Relaxed point defects in CuBS2 (Pca21)

Each is one defect in a periodic cell, named by the atoms that it adds and removes. Nearby atoms may have rearranged, and its site needn't be the most stable one. Unless it was free, the lattice is the bulk crystal's, which may come from another functional.

One S vacancy (B32Cu32S63, charge +2), relaxed in r2SCAN:
127
Lattice="0 7.0177 -11.1938 0 7.0177 11.1938 11.4721 7.0177 0" pbc="T T T"
S 2.078 8.069 -9.239
S 10.698 12.979 -9.242
S 5.253 9.913 -8.974
S 8.11 11.224 -8.961
Cu 1.328 6.116 -8.372
Cu 4.179 7.973 -8.388
B 7.107 9.649 -8.371
B 9.981 11.395 -8.4
Cu 7.543 13.239 -8.258
B 4.017 10.913 -8.036
S 1.419 9.456 -6.456
S 7.182 9.459 -6.455
S 10.056 11.563 -6.455
S 4.377 11.572 -6.386
S 1.693 6.303 -6.159
S 4.575 7.73 -6.161
S 7.467 13.305 -6.084
S 10.304 14.728 -6.14
Cu 0.634 4.355 -5.59
B 3.57 6.149 -5.636
B 0.707 7.875 -5.604
B 6.456 7.874 -5.613
Cu 3.499 9.668 -5.619
Cu 9.245 9.658 -5.598
Cu 6.432 11.362 -5.565
B 9.353 13.143 -5.574
S 3.626 5.95 -3.681
S 0.757 8.056 -3.636
S 6.509 8.069 -3.645
S 3.62 12.962 -3.634
S 9.382 12.968 -3.622
S 6.493 15.084 -3.646
S 0.496 4.197 -3.357
S 9.103 9.828 -3.366
S 0.499 11.206 -3.355
S 9.09 16.841 -3.36
S 3.38 9.785 -3.345
S 6.237 11.224 -3.346
Cu 1.531 6.117 -2.763
B 1.502 9.627 -2.811
B 7.256 9.655 -2.821
B 4.386 11.388 -2.805
B 10.119 11.393 -2.797
Cu 1.522 13.136 -2.762
Cu 7.274 13.146 -2.763
Cu 4.393 14.914 -2.768
Cu 10.124 14.924 -2.752
B 7.234 16.666 -2.826
B 10.112 18.404 -2.809
Cu 4.436 7.817 -2.619
S 4.301 4.661 -0.986
S 1.446 2.474 -0.866
S 1.42 9.47 -0.866
S 7.176 9.494 -0.893
S 4.278 11.622 -0.873
S 10.036 11.575 -0.859
S 7.143 16.491 -0.881
S 10.027 18.599 -0.867
B 5.074 6.347 -0.742
S 6.922 6.303 -0.572
S 9.771 7.739 -0.553
S 1.157 13.334 -0.557
S 6.899 13.339 -0.552
S 4.025 14.786 -0.55
S 1.186 6.288 -0.54
S 9.771 14.747 -0.541
S 4.067 7.828 -0.41
B 7.886 7.926 -0.068
Cu 2.321 4.352 0.036
B 2.099 7.889 -0.019
Cu 10.855 9.674 0.001
Cu 5.167 9.788 -0.003
Cu 2.228 11.383 -0.006
Cu 7.973 11.4 0.001
B 5.017 13.205 -0.024
B 10.749 13.154 -0.011
B 2.136 14.915 -0.022
B 7.88 14.916 -0.019
Cu 10.84 16.694 0.005
Cu 5.081 16.766 -0.033
Cu 7.982 18.357 0.001
B 10.748 20.182 -0.019
S 7.731 8.091 1.897
S 4.963 13.034 1.947
S 2.108 8.053 1.955
S 10.717 12.961 1.955
S 7.839 15.11 1.954
S 10.931 9.802 2.243
S 5.251 9.915 2.221
S 2.368 11.228 2.224
S 8.11 11.238 2.237
S 10.986 16.845 2.24
S 2.387 4.154 2.308
B 1.281 2.589 2.801
Cu 1.344 6.096 2.828
Cu 9.837 7.878 2.831
B 1.357 9.654 2.798
B 7.088 9.689 2.792
B 9.954 11.394 2.799
B 4.215 11.462 2.783
Cu 7.075 13.163 2.824
Cu 9.943 14.914 2.825
Cu 4.067 8.24 3.011
S 1.443 9.465 4.73
S 7.18 9.459 4.72
S 4.301 11.588 4.716
S 10.042 11.566 4.734
S 1.694 6.29 5.049
S 4.604 7.64 5.017
S 7.44 13.319 5.042
S 10.308 14.733 5.04
Cu 3.532 9.613 5.517
Cu 0.619 4.346 5.606
B 3.535 6.126 5.62
B 0.711 7.887 5.585
B 6.477 7.882 5.592
Cu 9.234 9.659 5.6
Cu 6.364 11.373 5.555
B 9.325 13.152 5.579
S 9.382 12.967 7.544
S 0.759 8.066 7.551
S 3.351 9.799 7.773
S 6.218 11.205 7.786
B 4.354 11.355 8.29
B 1.506 9.645 8.37
Cu 7.278 13.1 8.389
Cu 10.13 14.919 8.425

One S vacancy (B32Cu32S63, charge -2), loosely relaxed in r2SCAN:
127
Lattice="0 7.0177 -11.1938 0 7.0177 11.1938 11.4721 7.0177 0" pbc="T T T"
S 2.104 8.192 -9.298
S 10.731 13.002 -9.225
S 5.244 9.858 -8.947
S 8.134 11.23 -8.95
B 7.083 9.668 -8.39
B 9.988 11.421 -8.388
Cu 1.365 6.276 -8.298
Cu 4.147 7.958 -8.31
Cu 10.064 14.987 -8.281
Cu 1.497 9.193 -6.598
S 7.165 9.47 -6.455
S 4.205 11.515 -6.467
S 10.055 11.578 -6.449
S 1.715 6.313 -6.056
S 4.528 7.753 -6.107
S 7.429 13.303 -6.136
S 10.377 14.721 -6.046
Cu 0.659 4.356 -5.596
B 3.599 6.148 -5.613
B 6.408 7.883 -5.623
Cu 9.232 9.662 -5.603
Cu 6.28 11.365 -5.621
B 9.324 13.171 -5.6
B 0.738 7.903 -5.334
S 3.635 12.959 -3.661
S 3.674 5.951 -3.632
S 6.51 8.065 -3.638
S 9.368 12.97 -3.628
S 6.517 15.09 -3.649
S 0.745 8.001 -3.455
S 0.501 4.199 -3.363
S 3.325 9.835 -3.432
S 9.1 9.834 -3.357
S 0.505 11.17 -3.381
S 6.212 11.21 -3.367
S 9.115 16.835 -3.357
Cu 4.386 7.95 -2.79
B 1.536 9.621 -2.765
B 7.24 9.649 -2.814
B 4.337 11.354 -2.823
B 10.121 11.405 -2.798
Cu 1.528 13.105 -2.784
Cu 7.262 13.127 -2.762
Cu 4.411 14.901 -2.791
B 7.267 16.662 -2.809
B 10.146 18.4 -2.808
Cu 1.605 6.047 -2.698
Cu 10.109 14.917 -2.71
S 1.438 2.456 -0.899
S 4.353 4.566 -0.882
S 7.178 9.478 -0.864
S 4.299 11.578 -0.861
S 10.047 11.589 -0.858
S 7.175 16.492 -0.862
S 10.053 18.601 -0.859
S 1.452 9.494 -0.823
S 6.934 6.321 -0.554
S 4.043 7.733 -0.558
S 9.8 7.735 -0.554
S 1.184 13.326 -0.564
S 4.056 14.745 -0.573
S 1.173 6.328 -0.51
S 6.91 13.328 -0.543
S 9.768 14.751 -0.518
Cu 2.283 4.384 -0.122
B 5.047 6.161 -0.014
B 2.163 7.911 0.011
B 7.922 7.902 -0.009
Cu 5.119 9.674 0.006
Cu 10.857 9.683 0.004
Cu 2.254 11.399 0.038
Cu 7.986 11.383 0.006
B 5.02 13.162 -0.012
B 10.768 13.171 0.004
B 2.174 14.918 -0.036
B 7.889 14.912 0.001
Cu 5.117 16.685 0.016
Cu 10.853 16.689 0.016
Cu 7.992 18.398 0.006
B 10.781 20.185 -0.004
S 5.038 5.997 1.952
S 2.123 8.103 1.975
S 7.914 8.096 1.961
S 4.966 13.009 1.965
S 10.71 12.996 1.965
S 7.834 15.106 1.966
S 2.452 4.326 2.095
S 5.267 9.846 2.242
S 11.05 9.896 2.22
S 8.128 11.234 2.244
S 2.379 11.278 2.278
S 10.999 16.868 2.254
B 1.495 2.827 2.745
B 4.235 4.446 2.794
Cu 1.352 6.148 2.832
Cu 7.13 6.151 2.833
Cu 4.223 7.921 2.832
B 1.383 9.684 2.804
B 7.126 9.656 2.791
B 4.245 11.423 2.806
B 9.996 11.391 2.775
Cu 7.076 13.148 2.834
Cu 9.94 14.948 2.834
S 1.454 9.462 4.739
S 7.205 9.462 4.73
S 4.334 11.572 4.74
S 10.085 11.557 4.723
S 1.692 6.268 5.041
S 4.576 7.709 5.044
S 7.447 13.321 5.049
S 10.313 14.734 5.046
B 3.586 6.1 5.547
Cu 0.651 4.201 5.557
B 0.732 7.861 5.563
B 6.462 7.879 5.567
Cu 9.277 9.647 5.591
Cu 3.52 9.66 5.586
Cu 6.392 11.373 5.589
B 9.347 13.137 5.573
S 0.781 8.062 7.536
S 9.396 12.957 7.541
S 3.383 9.827 7.826
S 6.259 11.21 7.824
B 1.52 9.643 8.37
B 4.414 11.402 8.379
Cu 7.296 13.138 8.42
Cu 10.142 14.921 8.414

One S vacancy (B32Cu32S63, charge +1, atomic moments summing to 0.5 μB), loosely relaxed in r2SCAN:
127
Lattice="0 7.0177 -11.1938 0 7.0177 11.1938 11.4721 7.0177 0" pbc="T T T"
S 2.099 8.078 -9.24
S 10.705 12.981 -9.242
S 8.105 11.226 -8.965
S 5.237 9.906 -8.944
Cu 1.335 6.129 -8.373
Cu 4.212 7.952 -8.377
B 7.068 9.66 -8.388
B 9.971 11.403 -8.403
Cu 7.455 13.217 -8.272
B 4.156 11.291 -8.223
S 1.437 9.459 -6.457
S 7.175 9.466 -6.458
S 10.05 11.565 -6.459
S 4.298 11.515 -6.374
S 1.695 6.302 -6.156
S 4.566 7.732 -6.157
S 7.45 13.296 -6.089
S 10.301 14.726 -6.145
Cu 0.631 4.357 -5.592
B 3.576 6.149 -5.637
B 0.711 7.883 -5.615
B 6.448 7.88 -5.619
Cu 9.238 9.656 -5.604
Cu 6.369 11.362 -5.579
B 9.339 13.141 -5.584
Cu 3.477 9.623 -5.521
S 3.627 5.939 -3.679
S 6.493 15.082 -3.65
S 0.755 8.058 -3.639
S 6.504 8.067 -3.644
S 3.625 12.945 -3.645
S 9.376 12.965 -3.627
S 0.493 4.193 -3.359
S 9.098 9.827 -3.368
S 0.499 11.204 -3.353
S 9.093 16.841 -3.363
S 3.371 9.782 -3.297
S 6.228 11.217 -3.348
Cu 1.531 6.116 -2.771
B 1.497 9.625 -2.794
B 7.249 9.653 -2.822
B 4.382 11.386 -2.79
B 10.116 11.392 -2.8
Cu 1.53 13.134 -2.763
Cu 7.267 13.139 -2.764
Cu 4.39 14.899 -2.77
Cu 10.125 14.921 -2.759
B 7.238 16.659 -2.826
B 10.116 18.405 -2.809
Cu 4.423 7.814 -2.62
S 4.306 4.649 -0.971
S 1.45 2.476 -0.868
S 1.409 9.47 -0.851
S 7.175 9.49 -0.889
S 4.282 11.619 -0.858
S 10.036 11.573 -0.86
S 7.144 16.485 -0.885
S 10.029 18.604 -0.867
B 5.065 6.329 -0.704
S 6.919 6.3 -0.568
S 9.771 7.738 -0.551
S 1.165 13.337 -0.555
S 6.898 13.336 -0.55
S 1.175 6.292 -0.548
S 9.767 14.746 -0.545
S 4.035 14.786 -0.548
S 4.06 7.817 -0.408
B 7.885 7.92 -0.062
Cu 2.312 4.356 0.029
B 2.09 7.885 -0.011
Cu 10.86 9.674 0.007
Cu 5.164 9.778 0.005
Cu 2.229 11.383 0
Cu 7.974 11.396 0.003
B 5.018 13.201 -0.015
B 10.747 13.155 -0.011
B 2.149 14.922 -0.014
B 7.878 14.914 -0.016
Cu 10.828 16.693 0.008
Cu 5.102 16.771 0.007
Cu 7.981 18.354 -0.003
B 10.755 20.185 -0.016
S 7.748 8.077 1.906
S 2.094 8.047 1.957
S 4.963 13.014 1.952
S 10.708 12.966 1.953
S 7.83 15.116 1.95
S 10.961 9.811 2.248
S 5.251 9.887 2.228
S 2.368 11.224 2.231
S 8.113 11.229 2.239
S 10.981 16.85 2.241
S 2.418 4.194 2.279
B 1.34 2.625 2.795
Cu 1.34 6.092 2.837
Cu 9.859 7.889 2.826
B 1.356 9.652 2.799
B 7.091 9.675 2.79
B 4.218 11.443 2.783
B 9.965 11.391 2.793
Cu 7.077 13.16 2.823
Cu 9.936 14.922 2.822
Cu 4.075 8.175 2.978
S 1.439 9.465 4.731
S 7.182 9.455 4.718
S 4.304 11.58 4.718
S 10.045 11.568 4.731
S 4.602 7.647 5.015
S 7.441 13.322 5.041
S 10.31 14.733 5.038
S 1.701 6.293 5.052
Cu 3.527 9.611 5.523
Cu 0.624 4.347 5.604
B 3.575 6.096 5.597
B 0.718 7.879 5.582
B 6.47 7.875 5.583
Cu 9.236 9.659 5.596
Cu 6.367 11.372 5.557
B 9.328 13.153 5.573
S 9.383 12.967 7.542
S 0.762 8.064 7.551
S 3.353 9.795 7.779
S 6.221 11.2 7.792
B 4.357 11.35 8.303
B 1.508 9.641 8.374
Cu 7.281 13.101 8.39
Cu 10.131 14.92 8.425

One S vacancy (B32Cu32S63, charge -1, atomic moments summing to 0.7 μB), relaxed in r2SCAN:
127
Lattice="0 7.0177 -11.1938 0 7.0177 11.1938 11.4721 7.0177 0" pbc="T T T"
S 2.097 8.146 -9.255
S 10.725 12.986 -9.233
S 8.126 11.228 -8.95
S 5.245 9.849 -8.944
B 7.09 9.659 -8.394
B 9.98 11.411 -8.393
Cu 1.357 6.194 -8.324
Cu 4.157 7.942 -8.31
Cu 1.763 9.344 -6.457
S 7.166 9.469 -6.459
S 4.207 11.502 -6.456
S 10.055 11.582 -6.453
S 1.721 6.32 -6.094
S 4.525 7.756 -6.107
S 7.445 13.31 -6.135
S 10.383 14.746 -6.09
Cu 0.65 4.365 -5.598
B 3.609 6.147 -5.613
B 6.416 7.888 -5.62
Cu 9.227 9.671 -5.6
Cu 6.289 11.367 -5.625
B 9.342 13.175 -5.603
B 0.753 7.89 -5.435
S 3.636 12.966 -3.661
S 3.667 5.95 -3.637
S 6.509 8.069 -3.641
S 9.377 12.974 -3.633
S 6.512 15.086 -3.645
S 0.762 8.026 -3.53
S 0.503 4.204 -3.36
S 3.336 9.833 -3.44
S 9.099 9.837 -3.357
S 0.505 11.179 -3.371
S 6.213 11.21 -3.37
S 9.107 16.839 -3.355
Cu 4.389 7.945 -2.789
B 1.549 9.626 -2.781
B 7.24 9.65 -2.812
B 4.345 11.364 -2.828
B 10.124 11.403 -2.799
Cu 1.531 13.116 -2.778
Cu 7.264 13.125 -2.766
Cu 4.403 14.907 -2.781
B 7.257 16.66 -2.806
B 10.133 18.404 -2.808
Cu 1.588 6.078 -2.717
Cu 10.128 14.92 -2.725
S 1.435 2.457 -0.882
S 4.338 4.563 -0.871
S 7.176 9.477 -0.864
S 4.297 11.576 -0.869
S 10.048 11.583 -0.855
S 7.173 16.488 -0.862
S 10.051 18.6 -0.864
S 1.45 9.488 -0.842
S 4.046 7.732 -0.559
S 9.79 7.731 -0.551
S 1.182 13.333 -0.555
S 4.047 14.745 -0.559
S 1.175 6.324 -0.525
S 6.928 6.315 -0.549
S 6.91 13.324 -0.546
S 9.772 14.747 -0.526
Cu 2.27 4.383 -0.082
B 5.041 6.155 -0.014
B 2.167 7.908 -0.003
B 7.911 7.898 -0.011
Cu 5.117 9.674 0.004
Cu 10.853 9.672 0.02
Cu 2.25 11.396 0.02
Cu 7.987 11.381 0.006
B 5.02 13.158 -0.014
B 10.766 13.166 -0.002
B 2.168 14.92 -0.019
B 7.89 14.908 -0.004
Cu 5.117 16.683 0.016
Cu 10.855 16.689 0.01
Cu 7.991 18.394 0.005
B 10.775 20.183 -0.009
S 5.009 5.98 1.956
S 2.122 8.097 1.961
S 7.896 8.085 1.961
S 4.97 12.999 1.962
S 10.715 12.99 1.962
S 7.839 15.099 1.962
S 2.421 4.28 2.14
S 5.269 9.842 2.24
S 8.136 11.225 2.244
S 10.999 16.863 2.248
S 11.041 9.867 2.257
S 2.386 11.257 2.259
B 1.449 2.761 2.758
B 4.229 4.422 2.801
Cu 1.354 6.147 2.823
Cu 7.105 6.141 2.839
Cu 4.221 7.92 2.831
B 1.382 9.675 2.797
B 7.124 9.652 2.792
B 4.248 11.413 2.801
B 9.996 11.396 2.786
Cu 7.08 13.142 2.832
Cu 9.945 14.943 2.834
Cu 10.02 7.939 2.881
S 1.454 9.472 4.737
S 7.199 9.463 4.731
S 4.328 11.571 4.737
S 10.076 11.56 4.73
S 1.713 6.307 5.032
S 4.585 7.708 5.043
S 7.444 13.324 5.049
S 10.309 14.742 5.049
Cu 0.65 4.373 5.595
B 3.602 6.106 5.556
B 0.724 7.884 5.573
B 6.467 7.879 5.574
Cu 3.52 9.655 5.589
Cu 9.263 9.652 5.595
Cu 6.386 11.375 5.594
B 9.338 13.147 5.582
S 0.775 8.068 7.543
S 9.385 12.964 7.548
S 3.376 9.828 7.831
S 6.249 11.211 7.829
B 1.519 9.646 8.377
B 4.403 11.399 8.385
Cu 7.28 13.139 8.424
Cu 10.136 14.925 8.42

One B vacancy (B31Cu32S64, charge -3), loosely relaxed in r2SCAN:
127
Lattice="0 7.0177 -11.1938 0 7.0177 11.1938 11.4721 7.0177 0" pbc="T T T"
S 10.706 12.984 -9.255
S 2.106 8.082 -9.249
S 8.099 11.232 -8.955
S 5.247 9.825 -8.935
Cu 1.338 6.134 -8.373
Cu 4.215 7.901 -8.361
B 7.083 9.653 -8.409
B 9.94 11.408 -8.416
B 4.274 11.442 -8.301
S 1.439 9.463 -6.459
S 7.169 9.468 -6.458
S 10.039 11.586 -6.467
S 4.276 11.523 -6.363
S 1.694 6.306 -6.152
S 7.44 13.321 -6.156
S 4.557 7.715 -6.144
S 10.3 14.745 -6.145
Cu 0.619 4.365 -5.588
B 3.581 6.123 -5.596
B 0.713 7.888 -5.605
B 6.439 7.895 -5.59
Cu 9.227 9.675 -5.597
Cu 6.368 11.389 -5.592
B 9.308 13.163 -5.613
Cu 3.471 9.626 -5.535
S 3.643 5.912 -3.67
S 0.77 8.074 -3.638
S 6.474 8.064 -3.633
S 3.626 12.975 -3.619
S 9.372 12.972 -3.643
S 6.508 15.089 -3.636
S 0.498 4.195 -3.354
S 9.086 9.83 -3.361
S 0.475 11.239 -3.391
S 6.214 11.213 -3.354
S 9.099 16.859 -3.354
S 3.342 9.822 -3.32
B 7.225 9.64 -2.791
B 1.487 9.679 -2.795
B 4.361 11.388 -2.789
B 10.12 11.392 -2.804
Cu 1.522 13.145 -2.766
Cu 7.263 13.131 -2.769
Cu 4.395 14.921 -2.757
Cu 10.133 14.929 -2.772
B 7.238 16.683 -2.801
B 10.106 18.445 -2.812
Cu 1.562 6.116 -2.745
Cu 4.365 7.84 -2.683
S 4.33 4.551 -0.983
S 1.476 2.468 -0.881
S 1.319 9.543 -0.883
S 7.176 9.473 -0.872
S 4.306 11.577 -0.853
S 10.038 11.586 -0.867
S 7.169 16.513 -0.855
S 10.034 18.642 -0.882
S 1.201 13.331 -0.551
S 6.903 13.332 -0.553
S 9.756 14.747 -0.555
S 1.164 6.343 -0.537
S 6.98 6.387 -0.538
S 3.928 7.775 -0.499
S 9.875 7.796 -0.545
S 4.064 14.764 -0.538
B 7.97 7.845 -0.097
B 2.168 8.007 -0.076
Cu 2.339 4.396 -0.012
Cu 5.074 9.629 -0.025
Cu 10.92 9.731 0.011
Cu 2.245 11.38 -0.006
Cu 7.976 11.379 -0.016
B 5.015 13.165 -0.025
B 10.779 13.174 -0.035
B 2.178 14.924 -0.031
B 7.876 14.926 -0.027
Cu 10.76 16.713 0.007
Cu 5.098 16.754 -0.009
Cu 7.954 18.465 -0.006
B 10.78 20.213 -0.043
S 2.084 8.114 1.941
S 7.863 8.071 1.949
S 4.97 12.965 1.945
S 10.719 12.979 1.944
S 7.84 15.093 1.946
S 4.938 5.869 2.021
S 5.248 9.805 2.232
S 10.989 9.839 2.243
S 2.376 11.225 2.235
S 8.115 11.218 2.228
S 10.965 16.866 2.235
S 2.401 4.192 2.255
B 1.375 2.657 2.786
Cu 1.373 6.135 2.809
Cu 6.998 6.131 2.814
Cu 4.202 7.838 2.798
Cu 9.94 7.921 2.832
B 1.351 9.647 2.78
B 7.108 9.625 2.777
B 4.241 11.374 2.778
B 9.968 11.409 2.777
Cu 7.075 13.141 2.825
Cu 9.941 14.928 2.818
S 1.418 9.478 4.721
S 7.172 9.463 4.728
S 4.311 11.565 4.717
S 10.039 11.583 4.722
S 1.713 6.312 5.039
S 7.427 13.325 5.045
S 10.3 14.743 5.034
S 4.579 7.7 5.052
Cu 3.49 9.638 5.523
Cu 0.63 4.368 5.571
B 3.599 6.122 5.611
B 0.717 7.886 5.571
B 6.45 7.879 5.582
Cu 9.224 9.677 5.6
Cu 6.363 11.366 5.601
B 9.312 13.162 5.579
S 0.741 8.064 7.539
S 9.342 12.988 7.536
S 3.332 9.764 7.74
S 6.223 11.199 7.823
B 1.525 9.625 8.373
B 4.34 11.282 8.412
Cu 10.123 14.919 8.427
Cu 7.264 13.137 8.485

One B vacancy (B31Cu32S64, charge -2, atomic moments summing to 0.8 μB), loosely relaxed in r2SCAN:
127
Lattice="0 7.0177 -11.1938 0 7.0177 11.1938 11.4721 7.0177 0" pbc="T T T"
S 10.705 12.984 -9.252
S 2.104 8.08 -9.248
S 8.096 11.232 -8.955
S 5.245 9.84 -8.939
Cu 1.336 6.132 -8.37
Cu 4.213 7.908 -8.365
B 7.08 9.653 -8.405
B 9.945 11.412 -8.41
S 1.438 9.464 -6.457
S 7.17 9.471 -6.458
S 10.041 11.583 -6.465
S 4.279 11.528 -6.368
S 1.692 6.305 -6.152
S 7.443 13.321 -6.152
S 4.559 7.716 -6.148
S 10.302 14.744 -6.143
Cu 0.621 4.362 -5.589
B 3.577 6.126 -5.603
B 0.713 7.888 -5.606
B 6.44 7.894 -5.599
Cu 9.228 9.674 -5.597
Cu 6.369 11.391 -5.591
B 9.314 13.161 -5.612
Cu 3.477 9.627 -5.542
S 3.638 5.914 -3.672
S 0.766 8.073 -3.636
S 6.477 8.068 -3.639
S 3.623 12.972 -3.62
S 9.369 12.971 -3.644
S 6.504 15.088 -3.641
S 0.495 4.194 -3.356
S 9.088 9.83 -3.361
S 0.478 11.236 -3.379
S 6.217 11.214 -3.353
S 9.098 16.858 -3.355
S 3.342 9.823 -3.323
Cu 1.554 6.112 -2.751
B 7.231 9.644 -2.794
B 1.484 9.669 -2.792
B 4.368 11.393 -2.789
B 10.118 11.393 -2.805
Cu 1.521 13.146 -2.764
Cu 7.263 13.134 -2.769
Cu 4.393 14.921 -2.761
Cu 10.13 14.927 -2.771
B 7.237 16.681 -2.81
B 10.103 18.439 -2.812
Cu 4.351 7.87 -2.709
S 4.339 4.562 -0.985
S 1.471 2.462 -0.885
S 1.339 9.529 -0.872
S 7.181 9.468 -0.871
S 4.307 11.58 -0.854
S 10.038 11.587 -0.866
S 7.163 16.507 -0.863
S 10.037 18.634 -0.879
S 1.196 13.329 -0.55
S 6.905 13.33 -0.553
S 9.758 14.75 -0.556
S 1.166 6.33 -0.54
S 7.005 6.373 -0.532
S 3.934 7.798 -0.53
S 9.875 7.793 -0.547
S 4.057 14.757 -0.545
B 7.98 7.853 -0.08
B 2.152 7.975 -0.055
Cu 2.351 4.384 -0.02
Cu 5.083 9.641 -0.017
Cu 10.918 9.728 0.011
Cu 2.247 11.381 -0.005
Cu 7.978 11.376 -0.012
B 5.02 13.166 -0.021
B 10.772 13.172 -0.031
B 2.173 14.921 -0.029
B 7.874 14.923 -0.022
Cu 10.769 16.713 0.004
Cu 5.089 16.751 -0.011
Cu 7.977 18.448 -0.005
B 10.781 20.212 -0.035
S 2.079 8.103 1.943
S 4.97 12.968 1.946
S 10.71 12.98 1.945
S 7.837 15.096 1.949
S 4.94 5.87 2
S 7.866 8.079 1.952
S 5.254 9.816 2.236
S 10.989 9.84 2.244
S 2.375 11.224 2.236
S 8.117 11.222 2.23
S 10.963 16.863 2.235
S 2.394 4.194 2.254
B 1.372 2.652 2.79
Cu 1.356 6.129 2.815
Cu 6.992 6.131 2.81
Cu 4.21 7.83 2.79
Cu 9.944 7.924 2.836
B 7.114 9.634 2.785
B 1.35 9.651 2.783
B 4.237 11.382 2.782
B 9.968 11.408 2.783
Cu 7.075 13.142 2.826
Cu 9.939 14.929 2.82
B 4.254 4.428 2.892
S 1.419 9.476 4.72
S 7.176 9.466 4.733
S 4.309 11.567 4.719
S 10.04 11.584 4.728
S 1.708 6.309 5.042
S 4.576 7.698 5.048
S 7.427 13.327 5.045
S 10.299 14.743 5.036
Cu 3.492 9.639 5.525
Cu 0.627 4.364 5.582
B 3.591 6.12 5.61
B 0.715 7.885 5.571
B 6.452 7.881 5.581
Cu 9.23 9.676 5.602
Cu 6.364 11.372 5.598
B 9.311 13.164 5.578
S 0.74 8.061 7.538
S 9.343 12.986 7.539
S 3.331 9.767 7.744
S 6.221 11.202 7.822
B 1.519 9.624 8.369
B 4.338 11.29 8.403
Cu 10.125 14.918 8.425
Cu 7.261 13.149 8.487

One interstitial S atom (B32Cu32S65, charge -2), loosely relaxed in r2SCAN:
129
Lattice="0 7.0177 -11.1938 0 7.0177 11.1938 11.4721 7.0177 0" pbc="T T T"
B 1.296 7.876 -11.063
S 2.017 8.075 -9.239
S 10.746 12.856 -9.214
S 8.124 11.216 -8.963
S 5.233 9.829 -8.938
Cu 4.171 7.879 -8.439
B 7.093 9.66 -8.416
Cu 1.35 6.107 -8.304
S 7.193 9.469 -6.479
S 1.454 9.461 -6.424
S 4.313 11.554 -6.412
S 10.053 11.555 -6.443
S 4.582 7.722 -6.172
S 7.471 13.344 -6.196
S 10.341 14.738 -6.213
S 1.736 6.303 -6.111
Cu 6.412 11.403 -5.66
Cu 0.642 4.367 -5.598
B 3.623 6.143 -5.59
B 0.734 7.886 -5.598
B 6.466 7.898 -5.619
Cu 3.517 9.635 -5.564
Cu 9.231 9.663 -5.566
B 9.345 13.172 -5.647
S 6.513 8.106 -3.664
S 9.405 13.028 -3.681
S 6.543 15.114 -3.659
S 3.662 5.969 -3.616
S 0.783 8.076 -3.628
S 3.673 13.006 -3.642
S 0.513 4.203 -3.366
S 6.256 11.274 -3.437
S 9.127 16.862 -3.395
S 3.399 9.836 -3.333
S 9.098 9.897 -3.336
S 0.545 11.223 -3.347
Cu 1.542 6.116 -2.76
B 1.539 9.658 -2.796
B 7.21 9.715 -2.816
B 4.426 11.431 -2.827
B 10.123 11.448 -2.838
Cu 7.31 13.173 -2.782
Cu 10.142 14.958 -2.772
B 7.283 16.691 -2.804
B 10.156 18.415 -2.826
Cu 4.419 7.909 -2.718
Cu 10.28 8.091 -2.679
Cu 1.605 13.135 -2.699
Cu 4.478 14.943 -2.722
S 8.748 7.253 -1.259
S 1.71 2.459 -0.902
S 1.42 9.49 -0.851
S 6.951 9.592 -0.899
S 4.439 11.626 -0.925
S 10.015 11.653 -0.898
S 7.237 16.541 -0.871
S 10.054 18.605 -0.874
S 4.191 4.495 -0.823
S 7.069 13.312 -0.556
S 9.806 14.813 -0.55
S 1.114 6.33 -0.545
S 6.469 6.312 -0.479
S 3.879 7.68 -0.504
S 1.487 13.068 -0.46
S 4.248 14.714 -0.538
B 7.49 7.924 -0.173
S 10.927 7.815 -0.139
B 5.191 13.217 -0.113
B 2.065 7.903 0.005
Cu 4.889 9.64 0.031
Cu 8.008 11.315 0.009
B 10.719 13.214 -0.028
B 7.933 14.947 -0.036
Cu 5.176 16.691 0.009
Cu 10.854 16.736 0.01
Cu 7.894 18.561 -0.006
B 11.101 19.973 0.001
Cu 2.131 4.424 0.1
B 4.752 6.08 0.107
Cu 11.273 10.187 0.063
Cu 2.541 11.146 0.083
S 7.829 8.084 1.834
S 5.01 12.961 1.938
S 10.688 13.004 1.948
S 7.844 15.103 1.942
S 4.874 5.931 2.044
S 2.08 8.065 1.985
S 5.257 9.827 2.247
S 8.118 11.22 2.23
S 2.355 4.175 2.311
S 10.98 9.88 2.266
S 2.413 11.206 2.295
S 11 16.811 2.257
Cu 9.937 7.866 2.682
B 1.33 2.604 2.849
Cu 1.319 6.114 2.847
Cu 7.067 6.143 2.756
B 1.372 9.637 2.832
B 7.12 9.619 2.754
B 4.281 11.407 2.816
B 9.964 11.423 2.794
Cu 7.081 13.146 2.835
Cu 9.936 14.927 2.849
B 9.99 18.362 2.815
B 4.196 4.36 2.862
Cu 4.193 7.931 2.861
S 7.204 9.467 4.704
S 10.074 11.58 4.707
S 1.464 9.467 4.764
S 4.357 11.581 4.757
S 7.468 13.328 5.043
S 1.72 6.308 5.066
S 4.6 7.718 5.058
S 10.334 14.758 5.057
Cu 0.647 4.36 5.609
B 3.608 6.139 5.61
B 0.742 7.886 5.614
B 6.494 7.899 5.575
Cu 3.539 9.67 5.583
Cu 9.269 9.658 5.561
Cu 6.416 11.374 5.625
B 9.381 13.144 5.566
S 9.516 12.965 7.452
S 0.836 8.056 7.584
S 3.414 9.836 7.801
S 6.269 11.254 7.875
B 1.552 9.653 8.385
B 4.39 11.398 8.421
Cu 7.332 13.179 8.409
